Relaxed structures: Fd-3m Fe3O4(111) on Pm-3m ThRh3(111)

1 cell of Fe3O4(111) on 1 of ThRh3(111), with [01-1] along [10-1]; the film is strained by −1.7% and −1.7% in the plane and +1.9% along its normal. The learned potential PET-MAD placed the film on the substrate, for up to three pairs of terminations. DFT then relaxed up to 6 Å on each side of the interface, with the rest of the substrate held and the rest of the film rigid, and the same atoms of each slab alone.

The interface (18 Fe, 24 O, 15 Rh and 5 Th atoms), relaxed in r2SCAN+rVV10:
62
Lattice="5.791 0 0 -2.8955 5.0152 0 0 0 38.4" pbc="T T F"
Th -0.001 3.34 6.643
Rh 1.489 0.862 6.813
Rh 4.31 0.85 6.813
Rh 2.897 3.297 6.814
Th 0.001 0 9.059
Rh -1.429 2.52 9.072
Rh 1.427 2.519 9.075
Rh -0.001 4.989 9.079
Rh 0 1.672 11.411
Th 2.895 1.672 11.411
Rh -1.448 4.179 11.411
Rh 1.448 4.179 11.411
Th 0.003 3.341 13.71
Rh 1.41 0.811 13.774
Rh 4.389 0.809 13.774
Rh 2.898 3.388 13.773
Rh 2.906 0.061 16.028
Rh 1.509 2.471 16.026
Rh 4.295 2.467 16.028
Th -2.889 5.011 16.57
Fe 0.006 3.339 17.787
Fe 2.9 1.668 18.138
O 5.785 0.002 18.919
O -1.404 2.532 19.013
O 1.413 2.527 19.028
O 0 4.963 19.013
Fe -1.46 4.185 20.149
Fe 0.005 1.654 20.157
Fe 1.465 4.182 20.158
O 0.013 3.335 21.331
O 1.394 0.783 21.385
O 4.405 0.799 21.365
O 2.913 3.415 21.385
Fe 2.901 1.668 22.032
Fe -2.89 5.011 22.62
Fe 0.007 3.338 23.189
O 0.008 1.603 23.869
O 2.904 1.666 23.916
O -1.494 4.205 23.869
O 1.511 4.205 23.869
Fe 1.456 0.83 25.071
Fe 4.352 0.83 25.071
Fe 2.904 3.337 25.071
O -2.887 5.009 26.226
O 2.904 0.057 26.273
O 1.511 2.47 26.273
O 4.297 2.47 26.273
Fe 0.008 3.337 26.908
Fe 2.904 1.666 27.52
Fe -2.887 5.009 28.133
O 1.511 0.861 28.768
O 4.297 0.861 28.768
O 0.008 3.337 28.814
O 2.904 3.274 28.768
Fe -1.439 2.502 29.97
Fe 1.456 2.502 29.97
Fe 0.008 5.009 29.97
O 2.904 1.666 31.125
O 0.008 1.729 31.171
O -1.385 4.142 31.171
O 1.401 4.142 31.171
Fe -2.887 5.009 31.807

The strained slab of Fd-3m Fe3O4(111) alone (18 Fe and 24 O atoms), relaxed in r2SCAN+rVV10:
42
Lattice="5.791 0 0 -2.8955 5.0152 0 0 0 28" pbc="T T F"
Fe 0.016 3.33 7.188
Fe 2.906 1.661 7.664
O -1.382 2.536 8.13
O 1.401 2.527 8.135
O 0.003 4.938 8.134
O 2.897 5.007 8.396
Fe 0.009 1.628 9.413
Fe -1.462 4.181 9.389
Fe 1.48 4.181 9.406
O 0.011 3.331 10.514
O 1.415 0.791 10.638
O 4.39 0.8 10.639
O 2.911 3.392 10.64
Fe 2.901 1.666 11.291
Fe -2.893 5.013 11.82
Fe 0.006 3.337 12.409
O 0.007 1.601 13.105
O -1.495 4.203 13.105
O 1.51 4.203 13.105
O 2.903 1.664 13.151
Fe 1.455 0.828 14.306
Fe 4.351 0.828 14.306
Fe 2.903 3.336 14.306
O 2.903 0.056 15.508
O 1.51 2.468 15.508
O 4.296 2.468 15.508
O -2.888 5.008 15.461
Fe 0.007 3.336 16.143
Fe 2.903 1.664 16.756
Fe -2.888 5.008 17.368
O 1.51 0.86 18.003
O 4.296 0.86 18.003
O 0.007 3.336 18.05
O 2.903 3.273 18.003
Fe -1.44 2.5 19.205
Fe 1.455 2.5 19.205
Fe 0.007 5.008 19.205
O 0.007 1.727 20.406
O 2.903 1.664 20.36
O -1.386 4.14 20.406
O 1.4 4.14 20.406
Fe -2.888 5.008 21.042
